Relaxed point defects in Cu10Hg3Zn2Sn5S20 (C2)

Each is one defect in a periodic cell, named by the atoms that it adds and removes. Nearby atoms may have rearranged, and its site needn't be the most stable one. Unless it was free, the lattice is the bulk crystal's, which may come from another functional.

Zn in place of one Sn atom (Cu30Hg9S60Sn14Zn7, charge -1, atomic moments summing to 0.9 μB), relaxed in r2SCAN:
120
Lattice="6.1092 -8.2626 -0.001 6.1092 8.2626 -0.001 -0.2057 0 24.6166" pbc="T T T"
S 4.103 -4.055 0.579
S 10.187 -1.309 0.587
S 4.061 1.462 0.597
Cu 8.508 -2.726 1.234
Cu 2.38 0.01 1.194
Cu 8.515 2.803 1.219
S 6.8 -6.896 1.999
S 6.795 -1.39 2.006
S 6.789 4.128 1.979
Sn 4.827 -2.737 2.485
Sn 10.945 0.017 2.477
Sn 4.836 2.781 2.484
S 8.954 -4.156 2.984
S 2.844 -1.395 2.972
S 8.958 1.36 2.968
Cu 7.228 -5.471 3.734
Cu 7.237 0.051 3.735
Cu 7.236 5.547 3.723
S 5.573 -4.033 4.43
S 5.575 1.477 4.432
S 5.575 6.981 4.427
Hg 9.65 -2.74 4.986
Hg 3.542 0.007 4.978
Hg 9.647 2.763 4.983
S 7.623 -1.261 5.601
S 1.515 1.488 5.603
S 7.623 4.248 5.598
Cu 6 -2.733 6.286
Cu 12.111 0.017 6.284
Cu 6.001 2.777 6.286
S 4.255 -1.422 7.007
S 10.364 1.33 7.003
S 4.253 4.084 7.008
Sn 2.283 -2.751 7.533
Sn 8.39 0.004 7.534
Sn 2.281 2.755 7.533
S 6.477 -4.084 8.098
S 6.477 1.426 8.099
S 6.477 6.932 8.099
Cu 4.75 -5.49 8.729
Cu 4.749 0.021 8.731
Cu 4.749 5.527 8.731
S 9.063 -1.444 9.396
S 2.954 1.311 9.397
S 9.064 4.065 9.394
Zn 7.18 -2.769 9.919
Zn 1.071 -0.014 9.92
Zn 7.181 2.74 9.92
S 5.313 -6.934 10.446
S 5.313 -1.425 10.446
S 5.314 4.083 10.448
Cu 3.554 -2.766 11.117
Cu 9.663 -0.012 11.117
Cu 3.553 2.743 11.119
S 7.917 -4.115 11.708
S 1.808 -1.361 11.708
S 7.918 1.394 11.709
Sn 6.008 -5.523 12.315
Sn 6.008 -0.013 12.316
Sn 6.008 5.494 12.319
S 4.096 -4.12 12.904
S 10.206 -1.363 12.906
S 4.096 1.39 12.907
Cu 8.469 -2.764 13.511
Cu 2.359 -0.013 13.514
Cu 8.468 2.743 13.515
S 6.703 -6.939 14.174
S 6.702 -1.428 14.174
S 6.703 4.08 14.18
Zn 4.827 -2.769 14.705
Zn 10.939 -0.021 14.714
Zn 4.83 2.735 14.712
S 2.95 -1.452 15.225
S 9.061 1.306 15.226
S 2.953 4.062 15.224
Cu 7.279 -5.502 15.902
Cu 7.273 0.009 15.903
Cu 7.275 5.509 15.916
S 5.539 -4.091 16.506
S 5.539 1.422 16.519
S 5.538 6.927 16.516
Sn 9.737 -2.757 17.099
Sn 3.621 0.001 17.095
Sn 9.723 2.766 17.092
S 7.764 -1.43 17.616
S 1.651 1.324 17.613
S 7.768 4.087 17.643
Cu 6.025 -2.75 18.334
Cu 6.016 2.78 18.345
Cu -0.059 -0.006 18.374
S 4.395 -1.286 19.006
S 10.517 1.477 18.998
S 4.367 4.232 19.019
Hg 8.486 0.036 19.639
Hg 2.254 -2.608 19.697
Hg 2.415 2.667 19.74
S 6.439 -4.072 20.163
S 6.418 1.442 20.184
S 6.418 7.036 20.256
Cu 4.793 -5.505 20.896
Cu 4.712 0.029 20.879
Cu 4.808 5.562 20.88
S 3.063 -4.16 21.612
S 9.163 -1.411 21.63
S 2.99 1.276 21.671
Sn 7.18 -2.753 22.084
Zn 1.079 0.022 22.08
Sn 7.17 2.782 22.087
S 5.261 -7 22.535
S 5.195 -1.428 22.585
S 5.183 4.085 22.603
Cu 3.445 2.747 23.34
Cu 3.436 -2.712 23.362
Cu 9.649 0.036 23.358
S 1.827 -1.211 23.929
S 7.915 -4.047 24.02
S 7.931 1.457 24.001
Hg 5.882 -5.604 24.454
Hg 6.017 5.629 24.498
Hg 5.89 0.029 24.566

Sn in place of one S atom (Cu30Hg9S59Sn16Zn6, charge -2), loosely relaxed in r2SCAN:
120
Lattice="6.1092 -8.2626 -0.001 6.1092 8.2626 -0.001 -0.2057 0 24.6166" pbc="T T T"
Hg 6.109 0.043 0.002
S 4.083 -4.052 0.628
S 10.181 -1.287 0.665
S 4.067 1.471 0.659
Cu 2.398 0.011 1.243
Cu 8.522 -2.684 1.334
Cu 8.505 2.811 1.27
S 6.806 -6.908 2.038
S 6.785 4.127 2.029
S 6.799 -1.373 2.079
Sn 4.837 -2.732 2.521
Sn 10.947 0.033 2.546
Sn 4.824 2.786 2.546
S 2.844 -1.401 3.007
S 8.955 1.372 3.015
S 8.957 -4.145 3.063
Cu 7.23 -5.469 3.761
Cu 7.251 0.066 3.793
Cu 7.228 5.558 3.752
S 5.579 -4.038 4.464
S 5.579 1.475 4.481
S 5.589 6.983 4.483
Hg 9.66 -2.717 5.038
Hg 3.538 0.023 4.995
Hg 9.646 2.782 5.014
S 7.624 -1.26 5.641
S 1.514 1.492 5.63
S 7.614 4.248 5.609
Cu 5.999 -2.73 6.307
Cu 12.113 0.031 6.315
Cu 6.003 2.789 6.315
S 4.254 -1.418 7.01
S 10.363 1.331 7.018
S 4.258 4.085 7.043
Sn 2.277 -2.742 7.531
Sn 8.392 0.011 7.561
Sn 2.285 2.761 7.552
S 6.481 -4.082 8.106
S 6.483 1.436 8.115
S 6.475 6.935 8.11
Cu 4.756 -5.479 8.725
Cu 4.751 0.038 8.72
Cu 4.758 5.54 8.753
S 9.066 -1.448 9.408
S 2.957 1.308 9.402
S 9.074 4.067 9.375
Zn 7.184 -2.769 9.922
Zn 1.072 -0.014 9.92
Zn 7.199 2.76 9.922
S 5.319 -6.941 10.419
S 5.321 -1.421 10.417
S 5.326 4.08 10.447
Cu 3.551 -2.748 11.069
Cu 9.679 -0.009 11.115
Cu 3.564 2.747 11.112
S 7.924 -4.12 11.693
S 1.818 -1.36 11.685
S 7.933 1.398 11.686
Sn 6.008 -5.527 12.29
Sn 6.016 -0.001 12.279
Sn 6.02 5.497 12.316
S 4.09 -4.115 12.82
S 10.216 -1.362 12.893
S 4.11 1.394 12.889
Cu 8.483 -2.763 13.492
Cu 2.37 -0.006 13.483
Cu 8.493 2.757 13.484
S 6.707 -6.955 14.123
S 6.704 -1.432 14.115
S 6.725 4.074 14.16
Zn 4.793 -2.736 14.602
Zn 10.948 -0.026 14.707
Zn 4.847 2.747 14.696
S 2.948 -1.45 15.176
S 9.084 1.319 15.172
S 2.969 4.053 15.186
Cu 7.291 -5.513 15.83
Cu 7.274 0.041 15.807
Cu 7.297 5.506 15.898
S 5.524 -4.111 16.317
S 5.556 1.422 16.469
S 5.556 6.906 16.489
Sn 3.558 0.081 17.02
Sn 9.769 -2.798 17.091
Sn 9.756 2.734 17.075
S 7.817 -1.393 17.481
S 1.626 1.357 17.558
S 7.803 4.075 17.613
Cu 5.959 -2.56 17.913
Cu -0.037 0 18.313
Cu 6.077 2.738 18.303
S 4.409 -1.207 18.889
S 10.422 1.325 18.966
S 4.489 4.222 18.986
Hg 2.448 -2.718 19.634
Hg 8.381 -0.165 19.691
Hg 2.272 2.893 19.85
Sn 6.057 -4.081 19.88
S 6.439 1.445 20.175
S 6.473 6.957 20.188
Cu 4.769 5.554 20.838
Cu 4.577 -5.799 20.941
Cu 4.853 -0.065 20.873
S 3.088 -4.231 21.624
S 9.189 -1.41 21.712
S 3.164 1.25 21.711
Sn 7.173 -2.84 22.067
Sn 1.128 0.014 22.103
Sn 7.115 2.814 22.112
S 5.092 4.122 22.612
S 5.209 -7.021 22.715
S 5.246 -1.394 22.7
Cu 3.532 -2.766 23.351
Cu 9.516 0.013 23.427
Cu 3.43 2.766 23.405
S 1.833 -1.333 24.03
S 7.959 -4.003 24.139
S 7.92 1.499 24.06
Hg 5.965 -5.44 24.57
Hg 5.881 5.537 24.562

Sn in place of one S atom (Cu30Hg9S59Sn16Zn6, charge -1, atomic moments summing to 0.6 μB), loosely relaxed in r2SCAN:
120
Lattice="6.1092 -8.2626 -0.001 6.1092 8.2626 -0.001 -0.2057 0 24.6166" pbc="T T T"
Hg 6.173 -5.426 -0.002
Hg 6.097 0.025 0.029
S 4.084 -4.048 0.623
S 10.19 -1.28 0.656
S 4.071 1.476 0.652
Cu 2.404 0.014 1.243
Cu 8.528 -2.685 1.32
Cu 8.511 2.805 1.27
S 6.813 -6.907 2.036
S 6.789 4.121 2.03
S 6.806 -1.381 2.078
Sn 4.836 -2.729 2.525
Sn 10.948 0.039 2.541
Sn 4.822 2.786 2.545
S 2.848 -1.398 3.003
S 8.96 1.373 3.013
S 8.965 -4.135 3.054
Cu 7.243 -5.463 3.761
Cu 7.252 0.068 3.791
Cu 7.236 5.559 3.756
S 5.581 -4.04 4.457
S 5.58 1.477 4.471
S 5.585 6.983 4.465
Hg 3.536 0.025 5.006
Hg 9.646 2.787 5.027
Hg 9.654 -2.718 5.051
S 7.624 -1.256 5.637
S 1.514 1.494 5.626
S 7.616 4.25 5.612
Cu 6.005 -2.733 6.304
Cu 12.117 0.024 6.309
Cu 6.005 2.784 6.313
S 4.258 -1.421 7.008
S 10.367 1.328 7.012
S 4.263 4.085 7.038
Sn 2.284 -2.741 7.534
Sn 8.394 0.012 7.56
Sn 2.287 2.761 7.55
S 6.484 -4.081 8.107
S 6.484 1.434 8.114
S 6.482 6.934 8.107
Cu 4.759 -5.483 8.724
Cu 4.754 0.031 8.723
Cu 4.762 5.538 8.75
S 9.072 -1.446 9.404
S 2.962 1.308 9.4
S 9.073 4.064 9.372
Zn 7.189 -2.764 9.921
Zn 1.079 -0.012 9.92
Zn 7.197 2.756 9.922
S 5.319 -6.941 10.423
S 5.32 -1.423 10.425
S 5.324 4.081 10.449
Cu 3.557 -2.756 11.074
Cu 9.679 -0.01 11.116
Cu 3.563 2.745 11.113
S 7.925 -4.118 11.696
S 1.82 -1.365 11.687
S 7.933 1.394 11.691
Sn 6.016 -5.533 12.29
Sn 6.019 -0.005 12.284
Sn 6.022 5.499 12.309
S 4.095 -4.127 12.83
S 10.218 -1.364 12.897
S 4.111 1.39 12.892
Cu 8.483 -2.766 13.493
Cu 2.371 -0.011 13.481
Cu 8.484 2.75 13.483
S 6.709 -6.959 14.131
S 6.71 -1.431 14.126
S 6.72 4.076 14.156
Zn 4.802 -2.739 14.59
Zn 10.948 -0.021 14.7
Zn 4.846 2.747 14.685
S 2.946 -1.462 15.178
S 9.071 1.312 15.184
S 2.965 4.057 15.2
Cu 7.317 -5.541 15.849
Cu 7.274 0.025 15.832
Cu 7.289 5.505 15.894
S 5.535 -4.134 16.316
S 5.556 1.422 16.475
S 5.552 6.913 16.491
Sn 3.582 0.056 17.008
Sn 9.77 -2.793 17.092
Sn 9.745 2.735 17.061
S 7.811 -1.403 17.533
S 1.661 1.324 17.572
S 7.787 4.068 17.61
Cu 5.912 -2.545 17.869
Cu -0.027 -0.009 18.309
Cu 6.058 2.738 18.306
S 4.395 -1.214 18.912
S 10.43 1.328 18.944
S 4.486 4.235 18.996
Hg 2.412 -2.717 19.618
Hg 8.395 -0.144 19.712
Hg 2.262 2.954 19.788
Sn 6.049 -4.117 19.886
S 6.436 1.448 20.179
S 6.457 6.968 20.193
Cu 4.443 -5.829 20.931
Cu 4.836 -0.047 20.876
Cu 4.768 5.554 20.859
S 3.014 -4.205 21.647
S 9.184 -1.41 21.719
S 3.143 1.296 21.665
Sn 7.163 -2.848 22.061
Sn 1.133 0.033 22.092
Sn 7.113 2.77 22.127
S 5.143 4.107 22.61
S 5.233 -6.972 22.691
S 5.246 -1.377 22.693
Cu 3.54 -2.746 23.366
Cu 9.561 0.033 23.431
Cu 3.454 2.766 23.399
S 1.831 -1.315 24.018
S 7.974 -4.004 24.117
S 7.919 1.489 24.053
Hg 5.894 5.537 24.591

Sn in place of one Cu atom (Cu29Hg9S60Sn16Zn6, charge +3), relaxed in r2SCAN:
120
Lattice="6.1092 -8.2626 -0.001 6.1092 8.2626 -0.001 -0.2057 0 24.6166" pbc="T T T"
Hg 5.892 5.334 0.018
S 4.219 1.557 0.542
S 4.064 -4.023 0.6
S 10.202 -1.218 0.559
Cu 8.549 -2.659 1.243
Sn 2.397 0.043 1.216
Cu 8.517 2.809 1.26
S 6.817 4.139 2.048
S 6.692 -6.768 2.055
S 6.82 -1.358 2.052
Sn 4.933 -2.808 2.52
Sn 10.839 -0.035 2.586
Sn 4.842 2.843 2.648
S 8.98 -4.08 2.997
S 8.953 1.408 3.01
S 2.916 -1.419 3.147
Cu 7.302 -5.388 3.823
Cu 7.283 0.07 3.801
Cu 7.242 5.579 3.808
S 5.568 -4.065 4.486
S 5.596 1.451 4.472
S 5.564 6.973 4.475
Hg 9.606 -2.743 5.183
Hg 9.604 2.736 5.158
Hg 3.569 0.18 5.388
S 7.616 -1.248 5.634
S 1.482 1.529 5.649
S 7.615 4.258 5.629
Cu 6.034 -2.763 6.33
Cu 12.108 0.006 6.334
Cu 6.019 2.76 6.339
S 4.287 -1.488 7.062
S 10.376 1.308 7.058
S 4.271 4.056 7.053
Sn 2.258 -2.765 7.618
Sn 8.385 -0.005 7.611
Sn 2.267 2.776 7.639
S 6.463 -4.081 8.138
S 6.476 1.419 8.126
S 6.473 6.936 8.121
Cu 4.762 -5.5 8.786
Cu 4.775 -0.004 8.773
Cu 4.776 5.517 8.777
S 9.077 -1.477 9.414
S 2.966 1.273 9.412
S 9.068 4.033 9.42
Zn 7.181 -2.769 9.986
Zn 1.064 -0.025 9.982
Zn 7.174 2.728 9.98
S 5.307 -6.957 10.468
S 5.308 -1.449 10.472
S 5.308 4.058 10.465
Cu 3.558 -2.795 11.139
Cu 9.667 -0.043 11.134
Cu 3.557 2.71 11.132
S 7.93 -4.149 11.712
S 1.817 -1.389 11.716
S 7.929 1.362 11.713
Sn 6.002 -5.527 12.323
Sn 6.003 -0.016 12.327
Sn 6.002 5.489 12.321
S 4.087 -4.136 12.92
S 10.194 -1.385 12.915
S 4.087 1.373 12.92
Cu 8.462 -2.789 13.497
Cu 2.353 -0.029 13.502
Cu 8.463 2.722 13.496
S 6.701 -6.959 14.164
S 6.702 -1.456 14.162
S 6.701 4.054 14.159
Zn 4.832 -2.774 14.691
Zn 10.934 -0.012 14.675
Zn 4.835 2.731 14.691
S 2.936 -1.474 15.209
S 9.04 1.281 15.205
S 2.938 4.034 15.208
Cu 7.261 -5.512 15.863
Cu 7.256 -0.008 15.858
Cu 7.254 5.502 15.853
S 5.545 -4.098 16.499
S 5.545 1.408 16.501
S 5.542 6.92 16.483
Sn 9.732 -2.75 17.011
Sn 3.629 -0.006 17.02
Sn 9.735 2.753 17.013
S 7.741 -1.457 17.574
S 1.637 1.297 17.574
S 7.738 4.047 17.563
Cu 6.012 -2.758 18.297
Cu -0.106 0.001 18.276
Cu 6.013 2.75 18.294
S 4.405 -1.26 18.981
S 10.504 1.494 18.972
S 4.408 4.253 18.968
Hg 2.424 -2.756 19.447
Hg 2.401 2.804 19.435
Hg 8.498 0.022 19.466
S 6.433 -4.08 20.142
S 6.433 1.442 20.144
S 6.428 6.93 20.098
Cu 4.734 -5.452 20.817
Cu 4.752 0.058 20.815
Cu 4.733 5.576 20.799
S 3.029 -4.128 21.583
S 9.149 -1.356 21.589
S 3.048 1.39 21.575
Sn 1.048 0.086 21.896
Sn 7.206 -2.736 21.99
Sn 7.18 2.763 22.021
S 5.171 -6.922 22.547
S 5.201 -1.417 22.531
S 5.187 4.115 22.52
Cu 3.511 -2.749 23.327
Cu 9.542 0.075 23.324
Cu 3.46 2.822 23.291
S 1.749 -1.383 23.87
S 7.94 -3.972 24.006
S 7.919 1.536 24.018
Hg 5.871 -5.348 24.356
Hg 6.142 -0.186 24.484

Sn in place of one Cu atom (Cu29Hg9S60Sn16Zn6, charge +1), relaxed in r2SCAN:
120
Lattice="6.1092 -8.2626 -0.001 6.1092 8.2626 -0.001 -0.2057 0 24.6166" pbc="T T T"
S 4.319 1.637 0.519
S 4.052 -3.995 0.605
S 10.196 -1.242 0.592
Cu 8.545 -2.695 1.249
Sn 2.314 -0.046 1.213
Cu 8.51 2.817 1.256
S 6.834 4.188 2.043
S 6.819 -1.399 2.053
S 6.5 -6.596 2.153
Sn 4.92 -2.829 2.58
Sn 10.833 0.044 2.572
Sn 4.885 2.842 2.581
S 8.983 -4.124 2.996
S 8.878 1.396 3.02
S 3.003 -1.555 3.375
Cu 7.228 0.035 3.799
Cu 7.207 5.545 3.847
Cu 7.344 -5.399 3.919
S 5.604 1.495 4.476
S 5.566 6.999 4.458
S 5.611 -4.055 4.556
Hg 9.631 -2.735 5.098
Hg 9.634 2.787 5.063
Hg 3.617 0.134 5.275
S 7.613 -1.262 5.642
S 1.52 1.475 5.688
S 7.603 4.222 5.68
Cu 12.091 0.004 6.334
Cu 6.011 -2.731 6.376
Cu 6 2.755 6.376
S 10.365 1.333 7.03
S 4.256 4.074 7.044
S 4.281 -1.445 7.124
Sn 2.276 -2.751 7.601
Sn 8.391 0.01 7.58
Sn 2.276 2.772 7.626
S 6.469 1.405 8.149
S 6.471 6.93 8.127
S 6.469 -4.086 8.156
Cu 4.744 -5.492 8.765
Cu 4.757 0.025 8.825
Cu 4.758 5.524 8.765
S 9.072 -1.454 9.404
S 2.956 1.3 9.443
S 9.062 4.049 9.428
Zn 7.19 -2.754 9.968
Zn 1.067 -0.019 9.955
Zn 7.179 2.736 9.961
S 5.309 -6.947 10.454
S 5.315 -1.447 10.496
S 5.309 4.066 10.456
Cu 3.551 -2.78 11.143
Cu 9.661 -0.016 11.114
Cu 3.56 2.738 11.151
S 7.924 -4.125 11.719
S 1.81 -1.375 11.716
S 7.923 1.376 11.715
Sn 6.003 -5.518 12.307
Sn 6.009 -0.01 12.335
Sn 6.002 5.493 12.308
S 4.091 -4.129 12.92
S 10.19 -1.377 12.884
S 4.09 1.381 12.925
Cu 8.462 -2.767 13.501
Cu 2.352 -0.019 13.502
Cu 8.462 2.737 13.496
S 6.694 -6.949 14.152
S 6.702 -1.442 14.178
S 6.696 4.06 14.152
Zn 10.919 -0.002 14.64
Zn 4.832 -2.771 14.694
Zn 4.83 2.738 14.697
S 2.941 -1.465 15.206
S 9.037 1.291 15.199
S 2.937 4.044 15.199
Cu 7.256 -5.499 15.85
Cu 7.267 5.504 15.85
Cu 7.263 0.002 15.881
S 5.528 6.911 16.422
S 5.54 -4.096 16.499
S 5.539 1.408 16.502
Sn 9.725 -2.747 17.017
Sn 3.625 -0.007 17.037
Sn 9.723 2.76 17.018
S 7.747 -1.448 17.593
S 1.649 1.318 17.559
S 7.742 4.061 17.567
Cu -0.114 0.018 18.18
Cu 6.008 -2.752 18.301
Cu 6.017 2.752 18.297
S 10.507 1.466 18.932
S 4.385 -1.277 18.982
S 4.396 4.242 18.951
Hg 2.374 -2.755 19.539
Hg 8.489 0.026 19.537
Hg 2.399 2.772 19.507
S 6.393 6.953 19.996
S 6.443 -4.072 20.14
S 6.43 1.446 20.146
Cu 4.796 -5.515 20.784
Cu 4.758 0.045 20.818
Cu 4.758 5.569 20.779
S 3.078 -4.215 21.525
S 9.173 -1.377 21.599
S 3.042 1.357 21.584
Sn 1.036 0.011 21.867
Sn 7.21 -2.743 22.026
Sn 7.18 2.769 22.046
S 5.204 -6.941 22.539
S 5.235 -1.399 22.549
S 5.19 4.116 22.499
Cu 3.615 -2.826 23.267
Cu 9.578 0.051 23.346
Cu 3.449 2.838 23.27
S 1.722 -1.571 23.559
S 7.924 -4.009 24.012
S 7.945 1.514 24.011
Hg 5.862 -5.436 24.458
Hg 6.032 -0.092 24.572
Hg 5.79 5.432 24.595

Sn in place of one Hg atom (Cu30Hg8S60Sn16Zn6, charge +2), relaxed in r2SCAN:
120
Lattice="6.1092 -8.2626 -0.001 6.1092 8.2626 -0.001 -0.2057 0 24.6166" pbc="T T T"
Hg 6.112 0.02 0.002
Hg 6.106 5.459 -0.001
S 4.159 -4.066 0.581
S 10.189 -1.296 0.563
S 4.088 1.487 0.602
Cu 8.526 -2.735 1.237
Cu 8.545 2.809 1.226
Cu 2.417 0.062 1.256
S 6.778 -6.869 1.968
S 6.831 -1.382 2.02
S 6.833 4.118 2.033
Sn 10.864 -0.037 2.539
Sn 4.855 2.767 2.543
Sn 4.864 -2.683 2.596
S 8.99 -4.142 2.987
S 2.852 -1.382 2.978
S 8.969 1.398 2.99
Cu 7.265 -5.459 3.75
Cu 7.271 0.07 3.766
Cu 7.266 5.568 3.777
S 5.593 6.974 4.438
S 5.585 -4.058 4.45
S 5.584 1.454 4.45
Hg 9.628 -2.746 5.094
Hg 3.531 0.025 5.096
Hg 9.621 2.765 5.113
S 7.627 -1.258 5.608
S 1.499 1.486 5.593
S 7.619 4.249 5.615
Cu 6.019 -2.753 6.31
Cu 12.113 -0.004 6.309
Cu 6.015 2.757 6.312
S 4.27 -1.444 7.012
S 10.378 1.308 7.026
S 4.273 4.066 7.019
Sn 2.283 -2.756 7.573
Sn 8.389 -0.004 7.573
Sn 2.28 2.757 7.554
S 6.475 -4.096 8.1
S 6.478 1.414 8.105
S 6.476 6.922 8.1
Cu 4.759 0.003 8.744
Cu 4.761 5.514 8.749
Cu 4.76 -5.5 8.752
S 9.076 -1.46 9.4
S 2.964 1.297 9.382
S 9.075 4.05 9.399
Zn 7.183 -2.77 9.926
Zn 1.074 -0.014 9.925
Zn 7.183 2.738 9.931
S 5.313 -6.951 10.449
S 5.311 -1.443 10.446
S 5.312 4.066 10.45
Cu 3.555 -2.779 11.125
Cu 9.664 -0.025 11.123
Cu 3.551 2.724 11.113
S 7.922 -4.125 11.698
S 1.812 -1.369 11.697
S 7.923 1.383 11.705
Sn 6.006 -5.522 12.303
Sn 6.006 -0.015 12.303
Sn 6.005 5.498 12.302
S 4.09 -4.129 12.912
S 10.199 -1.372 12.912
S 4.087 1.379 12.903
Cu 8.46 -2.776 13.493
Cu 2.352 -0.023 13.496
Cu 8.464 2.727 13.503
S 6.696 -6.949 14.161
S 6.697 -1.44 14.164
S 6.696 4.068 14.159
Zn 4.829 -2.772 14.687
Zn 10.936 -0.013 14.687
Zn 4.827 2.737 14.678
S 2.934 -1.465 15.212
S 9.045 1.294 15.23
S 2.933 4.046 15.212
Cu 7.254 -5.505 15.866
Cu 7.254 0 15.872
Cu 7.251 5.509 15.866
S 5.537 -4.094 16.513
S 5.533 1.416 16.505
S 5.535 6.925 16.51
Sn 9.726 -2.754 17.034
Sn 3.62 -0.003 17.034
Sn 9.731 2.757 17.055
S 7.74 -1.448 17.597
S 1.63 1.303 17.584
S 7.736 4.062 17.589
Cu 5.995 -2.75 18.308
Cu -0.104 0 18.309
Cu 6 2.758 18.306
S 4.381 -1.255 19.001
S 10.508 1.49 19.021
S 4.388 4.25 18.993
Hg 2.387 -2.75 19.517
Hg 8.485 0.02 19.521
Hg 2.397 2.757 19.501
S 6.429 -4.065 20.159
S 6.427 1.448 20.16
S 6.415 6.968 20.171
Cu 4.745 0.064 20.847
Cu 4.749 5.561 20.834
Cu 4.753 -5.459 20.872
S 3.019 -4.137 21.621
S 9.155 -1.384 21.63
S 3.041 1.396 21.619
Sn 7.144 -2.685 22.012
Sn 1.144 -0.035 22.062
Sn 7.154 2.767 22.063
S 5.23 -6.874 22.641
S 5.183 -1.381 22.592
S 5.177 4.115 22.574
Cu 3.488 -2.725 23.37
Cu 9.591 0.066 23.355
Cu 3.472 2.809 23.385
S 7.848 -4.072 24.031
S 1.816 -1.298 24.044
S 7.918 1.492 24.007
Sn 5.897 -5.503 24.611

Sn in place of one Hg atom (Cu30Hg8S60Sn16Zn6, charge +1, atomic moments summing to 0.8 μB), relaxed in r2SCAN:
120
Lattice="6.1092 -8.2626 -0.001 6.1092 8.2626 -0.001 -0.2057 0 24.6166" pbc="T T T"
Hg 6.117 0.016 -0.001
Hg 6.104 5.482 -0.002
S 4.073 -3.991 0.618
S 10.197 -1.28 0.591
S 4.084 1.481 0.595
Cu 2.413 0.052 1.237
Cu 8.537 2.801 1.246
Cu 8.518 -2.716 1.253
S 6.813 -1.38 2.031
S 6.814 4.116 2.035
S 6.817 -6.934 2.093
Sn 4.837 2.773 2.536
Sn 4.835 -2.685 2.587
Sn 10.905 -0.024 2.564
S 8.972 -4.136 2.993
S 2.844 -1.361 3.003
S 8.974 1.382 2.999
Cu 7.263 -5.443 3.782
Cu 7.265 0.066 3.772
Cu 7.261 5.567 3.774
S 5.581 1.461 4.45
S 5.578 -4.044 4.46
S 5.574 6.949 4.469
Hg 9.624 -2.755 5.086
Hg 3.528 0.035 5.083
Hg 9.633 2.766 5.084
S 7.622 -1.259 5.617
S 1.504 1.496 5.633
S 7.621 4.246 5.619
Cu 6.016 -2.744 6.317
Cu 12.117 0.002 6.312
Cu 6.013 2.761 6.31
S 4.265 -1.436 7.019
S 10.376 1.314 7.026
S 4.268 4.064 7.03
Sn 2.286 -2.754 7.564
Sn 8.393 -0.002 7.567
Sn 2.283 2.757 7.576
S 6.477 -4.09 8.111
S 6.478 1.415 8.106
S 6.479 6.922 8.108
Cu 4.76 -5.498 8.75
Cu 4.761 0.008 8.746
Cu 4.762 5.517 8.749
S 9.075 -1.459 9.402
S 2.965 1.294 9.404
S 9.074 4.052 9.4
Zn 7.184 -2.767 9.927
Zn 1.072 -0.015 9.926
Zn 7.183 2.74 9.922
S 5.311 -6.95 10.45
S 5.311 -1.441 10.45
S 5.311 4.065 10.451
Cu 3.555 -2.777 11.122
Cu 9.663 -0.023 11.121
Cu 3.554 2.729 11.123
S 7.921 -4.124 11.701
S 1.811 -1.37 11.701
S 7.92 1.384 11.698
Sn 6.006 -5.523 12.303
Sn 6.005 -0.014 12.304
Sn 6.006 5.493 12.303
S 4.09 -4.128 12.909
S 10.2 -1.375 12.907
S 4.09 1.381 12.912
Cu 8.461 -2.775 13.496
Cu 2.353 -0.022 13.497
Cu 8.462 2.731 13.495
S 6.697 -6.949 14.159
S 6.697 -1.439 14.16
S 6.697 4.067 14.158
Zn 4.829 -2.769 14.686
Zn 10.939 -0.018 14.684
Zn 4.828 2.739 14.69
S 2.934 -1.466 15.211
S 9.043 1.286 15.207
S 2.934 4.045 15.211
Cu 7.253 -5.506 15.867
Cu 7.253 0 15.871
Cu 7.252 5.509 15.867
S 5.534 -4.092 16.502
S 5.533 1.414 16.505
S 5.531 6.92 16.5
Sn 9.724 -2.756 17.041
Sn 3.618 -0.004 17.041
Sn 9.727 2.751 17.032
S 7.745 -1.444 17.591
S 1.633 1.306 17.583
S 7.742 4.055 17.578
Cu 6 -2.747 18.303
Cu -0.104 0 18.304
Cu 6.002 2.759 18.309
S 4.388 -1.26 18.993
S 10.5 1.49 18.978
S 4.385 4.242 18.988
Hg 2.4 -2.768 19.526
Hg 8.485 0.024 19.537
Hg 2.381 2.76 19.529
S 6.436 6.932 20.132
S 6.43 -4.055 20.153
S 6.431 1.454 20.161
Cu 4.749 -5.453 20.831
Cu 4.752 0.057 20.843
Cu 4.754 5.553 20.838
S 3.041 -4.137 21.622
S 9.159 -1.378 21.607
S 3.038 1.377 21.609
Sn 7.169 -2.699 22.028
Sn 1.106 -0.036 22.031
Sn 7.173 2.771 22.069
S 5.199 -6.952 22.503
S 5.199 -1.384 22.582
S 5.193 4.108 22.573
Cu 3.491 -2.707 23.364
Cu 9.599 0.05 23.363
Cu 3.476 2.794 23.368
S 7.929 -4.007 24.004
S 1.804 -1.28 24.015
S 7.934 1.489 24.014
Sn 5.888 -5.526 24.608
